Relaxed surfaces of Ta2Mo3Si (P63/mmc)

Miller indices refer to the conventional cell with roughly a = 5.1 Å, c = 8.4 Å. A slab's termination, or an adsorbate's site, needn't be the most stable one. Unless it was free, the lattice is the bulk crystal's, which may come from another functional.

A (20-21) slab (60 Mo, 20 Si and 40 Ta atoms), relaxed in r2SCAN+rVV10:
120
Lattice="10.3266 0 0 2.5816 17.3236 0 0 0 25.7" pbc="T T F"
Si 10.328 3.792 7.838
Mo 10.321 1.375 8.221
Ta 2.552 0.043 8.299
Ta 7.766 0.049 8.293
Mo 5.157 1.8 8.428
Mo 3.777 10.283 8.377
Mo 6.565 10.285 8.376
Mo 8.892 10.27 8.4
Mo 11.764 10.265 8.414
Ta 2.587 12.917 8.625
Ta 7.746 12.935 8.6
Mo 5.185 14.652 8.604
Mo 10.318 14.661 8.595
Mo 1.34 5.774 8.713
Mo 8.99 5.774 8.713
Si 5.164 7.984 8.668
Si 10.328 7.965 8.661
Mo 3.936 5.714 8.754
Mo 6.391 5.716 8.756
Ta 2.4 3.048 8.959
Ta 7.929 3.05 8.957
Ta 7.74 16.023 9.25
Ta 2.581 16.007 9.264
Si 5.171 12.16 9.511
Si 10.322 12.161 9.495
Ta 2.592 8.178 10.006
Ta 7.738 8.182 10.002
Mo 3.896 1.073 10.491
Mo 6.429 1.076 10.488
Ta 5.164 3.772 10.483
Mo 5.165 9.726 10.525
Mo 10.326 9.719 10.511
Mo 1.248 1.038 10.562
Mo 9.08 1.039 10.562
Ta 10.327 3.737 10.574
Si 5.158 16.156 10.723
Si 10.328 16.159 10.715
Mo 2.59 5.283 10.816
Mo 7.738 5.286 10.814
Mo 3.861 13.935 10.877
Mo 6.467 13.949 10.871
Mo 11.633 13.938 10.867
Mo 9.021 13.951 10.861
Ta 2.581 11.201 10.963
Ta 7.745 11.21 10.956
Ta 5.164 6.8 11.264
Ta 10.328 6.79 11.261
Si 2.579 2.886 11.799
Si 7.748 2.889 11.796
Ta 2.581 16.299 12.308
Ta 7.745 16.308 12.281
Mo 3.904 9.132 12.634
Mo 6.424 9.133 12.634
Mo 9.062 9.129 12.621
Mo 11.589 9.129 12.622
Ta 5.164 11.876 12.638
Ta 10.328 11.883 12.583
Mo 2.594 0.471 12.739
Mo 7.73 0.473 12.73
Si 2.588 6.931 12.849
Si 7.739 6.931 12.851
Mo 2.596 13.388 12.97
Mo 7.732 13.39 12.961
Ta 5.163 1.986 13.062
Ta 10.326 1.978 13.118
Mo 1.264 4.732 13.079
Mo 3.903 4.729 13.066
Mo 6.422 4.729 13.066
Mo 9.064 4.732 13.078
Ta 5.163 14.877 13.419
Ta 10.327 14.885 13.392
Si 2.578 10.972 13.904
Si 7.748 10.975 13.901
Ta 5.163 7.061 14.436
Ta 10.325 7.071 14.439
Ta 2.581 2.651 14.744
Ta 7.746 2.66 14.737
Mo 3.887 17.234 14.839
Mo 6.441 17.236 14.829
Mo 9.047 17.25 14.823
Mo 11.602 17.247 14.833
Mo 2.589 8.575 14.886
Mo 7.737 8.578 14.885
Si 2.58 15.026 14.985
Si 7.75 15.028 14.977
Ta 10.327 10.124 15.126
Mo 9.079 12.823 15.138
Mo 11.574 12.822 15.138
Mo 5.162 4.135 15.175
Mo 10.327 4.142 15.189
Ta 5.163 10.089 15.217
Mo 3.898 12.785 15.212
Mo 6.431 12.788 15.209
Ta 2.588 5.679 15.698
Ta 7.735 5.683 15.694
Si 5.156 1.701 16.189
Si 10.331 1.7 16.205
Ta 10.327 15.178 16.436
Ta 5.169 15.161 16.45
Ta 2.397 10.811 16.743
Ta 7.926 10.813 16.741
Mo 3.936 8.145 16.944
Mo 6.39 8.147 16.946
Si 5.163 5.877 17.032
Si 10.326 5.896 17.039
Mo 1.337 8.087 16.987
Mo 8.986 8.088 16.987
Ta 2.581 0.926 17.1
Ta 7.74 0.944 17.075
Mo 2.59 16.524 17.105
Mo 7.723 16.532 17.096
Mo 1.435 3.591 17.3
Mo 3.762 3.576 17.324
Mo 6.55 3.578 17.323
Mo 8.889 3.596 17.286
Mo 5.17 12.061 17.272
Ta 2.561 13.812 17.407
Ta 7.775 13.818 17.401
Mo 10.332 12.486 17.479
Si 10.325 10.069 17.862

A (10-13) slab (60 Mo, 20 Si and 40 Ta atoms), relaxed in r2SCAN+rVV10:
120
Lattice="10.3266 0 0 2.5816 15.8108 0 0 0 26.7334" pbc="T T F"
Mo 2.786 3.574 7.745
Si 2.578 15.379 7.657
Mo 7.482 3.587 7.754
Mo 6.342 10.146 8.447
Mo 3.821 10.317 8.403
Mo 11.67 10.332 8.395
Mo 9.146 10.153 8.46
Si 7.832 5.869 8.649
Ta 5.136 7.539 8.561
Ta 10.345 7.528 8.552
Mo 1.29 1.719 8.72
Mo 9.028 1.722 8.717
Si 2.538 5.864 8.659
Mo 3.834 1.719 8.821
Mo 6.49 1.704 8.823
Ta 2.581 12.941 8.796
Ta 7.748 12.724 8.905
Ta 4.964 14.802 8.878
Ta 10.524 14.8 8.878
Ta 5.154 4.362 9.088
Ta 10.336 4.368 9.089
Mo 2.579 8.376 9.519
Mo 7.744 8.391 9.519
Si 5.143 12.045 9.698
Si 10.349 12.052 9.696
Mo 7.739 15.59 9.881
Mo 2.581 15.662 10.154
Ta 2.576 3.721 10.696
Ta 7.749 3.721 10.684
Mo 1.269 6.447 10.839
Mo 3.892 6.448 10.847
Mo 6.434 6.449 10.831
Mo 9.063 6.452 10.834
Si 10.323 2.281 10.932
Ta 5.136 9.26 10.917
Ta 10.352 9.258 10.918
Si 5.165 2.157 10.993
Ta 2.58 10.997 11.067
Ta 7.744 10.994 11.066
Mo 3.839 13.741 11.249
Mo 11.651 13.741 11.25
Mo 6.475 13.764 11.161
Mo 9.013 13.764 11.162
Ta 2.571 0.702 11.342
Ta 7.755 0.703 11.339
Mo 5.166 4.589 11.986
Mo 10.325 4.608 11.997
Si 2.581 8.266 12.128
Si 7.739 8.251 12.125
Mo 5.176 11.826 12.385
Mo 10.314 11.826 12.386
Ta 7.745 15.786 13.017
Ta 2.582 15.762 13.084
Mo 1.313 2.673 13.191
Mo 3.848 2.666 13.186
Mo 6.479 2.665 13.185
Mo 9.013 2.673 13.191
Ta 2.58 5.414 13.305
Ta 7.747 5.409 13.29
Ta 5.165 7.238 13.429
Ta 10.325 7.243 13.444
Si 5.163 14.231 13.367
Si 10.327 14.231 13.367
Mo 3.897 9.987 13.548
Mo 6.432 9.98 13.543
Mo 9.058 9.979 13.542
Mo 11.593 9.988 13.548
Ta 7.745 12.701 13.649
Ta 2.582 12.677 13.716
Mo 2.569 0.826 14.349
Mo 7.758 0.826 14.347
Si 5.164 4.386 14.605
Si 10.332 4.402 14.608
Mo 7.747 8.045 14.736
Mo 2.579 8.063 14.748
Ta 5.174 11.95 15.392
Ta 10.317 11.95 15.394
Mo 6.487 14.722 15.484
Mo 9.002 14.722 15.484
Mo 3.852 14.699 15.572
Mo 11.64 14.699 15.572
Ta 5.165 1.655 15.666
Ta 10.328 1.659 15.667
Si 2.58 10.496 15.741
Ta 2.609 3.392 15.817
Ta 7.719 3.394 15.815
Si 7.749 10.371 15.802
Mo 1.311 6.203 15.902
Mo 3.853 6.204 15.886
Mo 6.476 6.205 15.894
Mo 9.008 6.2 15.899
Ta 5.169 8.931 16.038
Ta 10.322 8.932 16.05
Mo 7.746 12.801 16.58
Mo 2.588 12.873 16.853
Si 2.602 0.608 17.036
Si 7.722 0.6 17.037
Mo 5.166 4.276 17.215
Mo 10.327 4.261 17.215
Ta 2.591 8.29 17.646
Ta 7.736 8.284 17.645
Ta 2.579 15.738 17.829
Mo 3.911 10.933 17.912
Mo 11.581 10.948 17.911
Ta 5.363 13.661 17.855
Ta 10.129 13.663 17.855
Ta 7.745 15.522 17.938
Mo 6.455 10.934 18.014
Mo 9.044 10.93 18.016
Si 5.207 6.789 18.075
Si 10.239 6.783 18.085
Ta 2.609 5.114 18.173
Ta 7.727 5.124 18.181
Mo 3.924 2.335 18.331
Mo 6.402 2.32 18.338
Mo 1.403 2.507 18.287
Mo 8.926 2.499 18.274
Mo 4.959 9.078 18.989
Mo 10.59 9.066 18.979
Si 7.749 13.083 19.077
